Relaxed structures: Fd-3m TiW(110) [bcc (110)] on P-4m2 CdZnTe2(100) [zincblende (110)]

3 cells of TiW(110) on 3 of CdZnTe2(100), with [1-1-2] along [011]; the film is strained by +0.6% and −1.2% in the plane and +0.5% along its normal. The learned potential PET-MAD placed the film on the substrate, for up to three pairs of terminations. DFT then relaxed up to 6 Å on each side of the interface, with the rest of the substrate held and the rest of the film rigid, and the same atoms of each slab alone.

The interface (15 Cd, 30 Te, 36 Ti, 36 W and 15 Zn atoms), relaxed in r2SCAN+rVV10:
132
Lattice="4.4305 6.3806 0 -8.861 6.3806 0 0 0 48" pbc="T T F"
Te -2.219 4.465 7.194
Te 2.211 4.465 7.194
Te -2.219 10.846 7.194
Cd -4.434 5.92 7.913
Cd -0.004 5.92 7.913
Cd -4.434 12.3 7.913
Zn -2.218 3.23 9.5
Zn 2.213 3.23 9.5
Zn -2.218 9.61 9.5
Te -0.003 1.747 9.559
Te -4.434 8.128 9.559
Te -0.003 8.128 9.559
Cd 0 0 11.763
Te -2.215 4.653 11.763
Te 2.215 4.653 11.763
Cd -4.43 6.381 11.763
Cd 0 6.381 11.763
Te -2.215 11.034 11.763
Te 0 1.727 13.978
Zn -2.215 3.19 13.978
Zn 2.215 3.19 13.978
Te -4.431 8.108 13.978
Te 0 8.108 13.978
Zn -2.215 9.571 13.978
Cd 0 0 16.194
Te -2.215 4.653 16.194
Te 2.215 4.653 16.194
Cd -4.43 6.381 16.194
Cd 0 6.381 16.194
Te -2.215 11.034 16.194
Te 0 1.727 18.409
Zn -2.215 3.19 18.409
Zn 2.215 3.19 18.409
Te -4.431 8.108 18.409
Te 0 8.108 18.409
Zn -2.215 9.571 18.409
Cd 0 0 20.624
Te -2.215 4.653 20.624
Te 2.215 4.653 20.624
Cd -4.43 6.381 20.624
Cd 0 6.381 20.624
Te -2.215 11.034 20.624
Te -0.006 1.732 22.836
Zn -2.215 3.178 22.808
Zn 2.206 3.193 22.838
Te -0.009 8.139 22.808
Zn -2.262 9.529 22.796
Te -4.466 8.07 22.875
Te -2.182 4.666 24.987
Cd 0.02 6.414 24.989
Te -2.237 10.972 25.006
Cd -4.436 12.7 24.963
Te 2.197 4.653 25.057
Cd -4.436 6.286 25.068
Te -0.072 8.155 27.324
Te 0.418 1.357 27.418
Te -4.569 7.964 27.351
Zn -2.636 10.02 27.413
Zn -1.587 4.083 27.471
Zn 1.333 4.198 27.518
Ti 0.572 6.141 29.425
Ti -1.824 7.661 29.388
Ti -6.598 8.26 29.406
Ti -0.142 3.388 29.526
Ti -5.281 3.93 29.478
Ti -7.547 5.619 29.488
W -3.036 2.396 29.608
W -0.987 0.76 29.67
W 2.83 4.566 29.733
W -4.549 6.493 29.718
W -3.836 9.428 29.675
W -2.429 4.984 29.801
W 0.588 1.333 31.78
Ti -1.607 2.915 31.844
W 1.319 3.975 31.797
Ti -3.866 4.478 31.847
W -0.88 5.594 31.794
W -6.078 6.093 31.794
Ti 2.009 6.633 31.825
Ti -3.098 7.191 31.788
W -0.168 8.211 31.765
Ti -5.35 8.764 31.813
W -2.366 9.846 31.783
Ti -4.579 11.455 31.828
Ti -5.346 3.963 34.039
Ti -7.535 5.589 34.033
Ti 0.554 6.122 34.037
Ti -1.648 7.704 34.034
Ti -6.797 8.23 34.041
W -3.855 9.303 34.047
W -0.908 0.791 34.05
W -3.116 2.386 34.05
Ti -0.137 3.441 34.052
W 2.795 4.519 34.053
W -2.38 5.044 34.067
W -4.583 6.642 34.052
W 0.577 1.322 36.291
Ti -1.638 2.917 36.291
W 1.314 3.981 36.292
Ti -3.854 4.513 36.292
W -0.9 5.575 36.291
W -6.07 6.108 36.292
Ti 2.053 6.639 36.292
Ti -3.115 7.17 36.291
W -0.163 8.235 36.292
Ti -5.331 8.766 36.292
W -2.377 9.829 36.291
Ti -4.592 11.424 36.291
Ti -0.165 3.449 38.518
Ti -5.328 3.982 38.519
Ti -7.549 5.575 38.518
Ti 0.579 6.109 38.519
Ti -1.642 7.702 38.518
Ti -6.805 8.236 38.519
W -0.909 0.787 38.559
W -3.106 2.389 38.559
W 2.801 4.516 38.559
W -2.386 5.041 38.559
W -4.583 6.643 38.559
W -3.863 9.295 38.559
W 0.583 1.318 40.629
W 1.31 3.972 40.625
W -0.894 5.572 40.629
W -6.074 6.099 40.625
W -0.166 8.226 40.625
W -2.371 9.826 40.629
Ti -1.619 2.918 40.811
Ti -3.867 4.503 40.81
Ti 2.041 6.63 40.81
Ti -3.096 7.172 40.811
Ti -5.344 8.756 40.81
Ti -4.572 11.425 40.811

The strained slab of Fd-3m TiW(110) [bcc (110)] alone (36 Ti and 36 W atoms), relaxed in r2SCAN+rVV10:
72
Lattice="4.4305 6.3806 0 -8.861 6.3806 0 0 0 25.6" pbc="T T F"
Ti -0.194 3.448 7.149
Ti -5.288 3.999 7.15
Ti -7.579 5.574 7.149
Ti 0.619 6.126 7.15
Ti -1.672 7.701 7.149
Ti -6.765 8.253 7.15
W -0.923 0.781 7.379
W -3.083 2.412 7.378
W 2.824 4.539 7.378
W -2.401 5.034 7.379
W -4.56 6.666 7.378
W -3.877 9.288 7.379
W 0.592 1.336 9.428
W 1.309 3.985 9.428
W -0.885 5.59 9.428
W -6.075 6.111 9.428
W -0.168 8.238 9.428
W -2.362 9.844 9.428
Ti -1.632 2.93 9.452
Ti -3.852 4.517 9.452
Ti 2.055 6.644 9.452
Ti -3.109 7.184 9.452
Ti -5.329 8.771 9.452
Ti -4.585 11.438 9.452
W -0.894 0.804 11.692
W -3.113 2.39 11.692
Ti -0.146 3.465 11.668
Ti -5.338 3.982 11.668
W 2.794 4.517 11.692
W -2.371 5.057 11.692
Ti -7.53 5.592 11.668
Ti 0.569 6.109 11.668
W -4.59 6.644 11.692
Ti -1.622 7.719 11.668
Ti -6.815 8.236 11.668
W -3.848 9.311 11.692
W 0.581 1.331 13.925
Ti -1.634 2.926 13.925
W 1.318 3.99 13.925
Ti -3.85 4.522 13.925
W -0.896 5.585 13.925
W -6.066 6.117 13.925
Ti 2.058 6.649 13.925
Ti -3.111 7.18 13.925
W -0.158 8.244 13.925
Ti -5.326 8.776 13.925
W -2.373 9.839 13.925
Ti -4.588 11.434 13.925
W -0.905 0.797 16.192
W -3.102 2.399 16.192
Ti -0.161 3.458 16.151
Ti -5.324 3.992 16.152
W 2.805 4.526 16.192
W -2.382 5.051 16.192
Ti -7.545 5.585 16.151
Ti 0.583 6.119 16.152
W -4.579 6.652 16.192
Ti -1.637 7.712 16.151
Ti -6.801 8.245 16.152
W -3.859 9.304 16.192
W 0.587 1.327 18.262
W 1.315 3.981 18.258
W -0.89 5.581 18.262
W -6.07 6.108 18.258
W -0.162 8.235 18.258
W -2.366 9.835 18.262
Ti -1.615 2.927 18.444
Ti -3.863 4.512 18.443
Ti 2.045 6.639 18.443
Ti -3.091 7.181 18.444
Ti -5.34 8.766 18.443
Ti -4.568 11.435 18.444

The interface (15 Cd, 30 Te, 36 Ti, 36 W and 15 Zn atoms), relaxed in r2SCAN+rVV10:
132
Lattice="4.4305 6.3806 0 -8.861 6.3806 0 0 0 48" pbc="T T F"
Te -0.002 1.645 7.069
Te -4.432 8.025 7.069
Te -0.002 8.025 7.069
Zn -2.219 2.778 7.858
Zn -6.649 9.159 7.858
Zn -2.218 9.159 7.858
Cd 0.002 0.088 9.414
Cd -4.429 6.468 9.414
Cd 0.001 6.468 9.414
Te -2.216 4.718 9.583
Te 2.215 4.718 9.583
Te -2.216 11.098 9.583
Te 0 1.727 11.738
Zn -2.215 3.19 11.738
Zn 2.215 3.19 11.738
Te -4.431 8.108 11.738
Te 0 8.108 11.738
Zn -2.215 9.571 11.738
Cd 0 0 13.953
Te -2.215 4.653 13.953
Te 2.215 4.653 13.953
Cd -4.43 6.381 13.953
Cd 0 6.381 13.953
Te -2.215 11.034 13.953
Te 0 1.727 16.169
Zn -2.215 3.19 16.169
Zn 2.215 3.19 16.169
Te -4.431 8.108 16.169
Te 0 8.108 16.169
Zn -2.215 9.571 16.169
Cd 0 0 18.384
Te -2.215 4.653 18.384
Te 2.215 4.653 18.384
Cd -4.43 6.381 18.384
Cd 0 6.381 18.384
Te -2.215 11.034 18.384
Te 0 1.727 20.599
Zn -2.215 3.19 20.599
Zn 2.215 3.19 20.599
Te -4.431 8.108 20.599
Te 0 8.108 20.599
Zn -2.215 9.571 20.599
Cd -0.041 6.309 22.736
Te -2.255 4.623 22.837
Te 2.226 4.691 22.773
Cd -8.843 6.381 22.799
Cd -4.435 6.386 22.811
Te -2.208 11.039 22.826
Te 0.024 1.772 24.964
Zn -2.231 3.126 25.048
Zn 2.238 3.252 24.977
Te 0.01 8.01 24.954
Te -4.422 8.152 24.994
Zn -2.155 9.521 24.991
Cd -0.469 6.712 27.346
Cd 0.352 0.573 27.435
Te -2.405 4.401 27.411
Te 2.117 4.597 27.39
Cd -5.274 7.209 27.453
Te -1.876 10.545 27.496
Ti 0.346 4.192 29.491
Ti -4.439 4.757 29.48
Ti -6.834 6.27 29.627
Ti 1.326 6.84 29.616
Ti -0.974 8.521 29.636
Ti -6.151 9.048 29.587
W 3.537 5.281 29.736
W -2.386 3.011 29.826
W -1.692 5.932 29.772
W -3.259 10.035 29.79
W -3.865 7.462 29.91
W -0.253 1.504 29.974
W 1.283 2.111 31.947
Ti -0.937 3.703 31.91
W 1.989 4.73 31.896
Ti -3.19 5.276 31.925
W -0.213 6.356 31.891
W -5.387 6.865 31.933
W 0.516 8.99 31.914
W -1.682 10.607 31.9
Ti 2.719 7.375 31.982
Ti -2.411 7.969 31.972
Ti -4.689 9.531 31.958
Ti -3.877 12.191 31.96
W -0.222 1.558 34.2
W -2.424 3.159 34.177
Ti 0.508 4.226 34.165
Ti -4.634 4.742 34.167
W 3.476 5.282 34.18
W -1.698 5.816 34.172
Ti -6.838 6.331 34.178
Ti 1.244 6.859 34.165
W -3.904 7.413 34.189
Ti -0.942 8.485 34.163
Ti -6.148 9.019 34.171
W -3.175 10.066 34.18
W 1.26 2.09 36.421
Ti -0.955 3.685 36.421
W 1.997 4.749 36.421
Ti -3.171 5.28 36.421
W -0.217 6.343 36.421
W -5.387 6.875 36.421
Ti 2.736 7.407 36.421
Ti -2.432 7.939 36.421
W 0.52 9.002 36.421
Ti -4.648 9.534 36.421
W -1.694 10.597 36.421
Ti -3.909 12.192 36.421
Ti 0.518 4.216 38.647
Ti -4.645 4.75 38.648
Ti -6.866 6.343 38.647
Ti 1.262 6.877 38.648
Ti -0.959 8.47 38.647
Ti -6.122 9.004 38.648
W -0.226 1.555 38.688
W -2.424 3.157 38.688
W 3.484 5.284 38.688
W -1.703 5.809 38.688
W -3.9 7.411 38.688
W -3.18 10.063 38.688
W 1.266 2.086 40.758
W 1.993 4.74 40.754
W -0.211 6.34 40.758
W -5.391 6.867 40.754
W 0.516 8.993 40.754
W -1.688 10.594 40.758
Ti -0.936 3.686 40.94
Ti -3.184 5.271 40.939
Ti 2.723 7.397 40.939
Ti -2.413 7.94 40.94
Ti -4.661 9.524 40.939
Ti -3.89 12.193 40.94
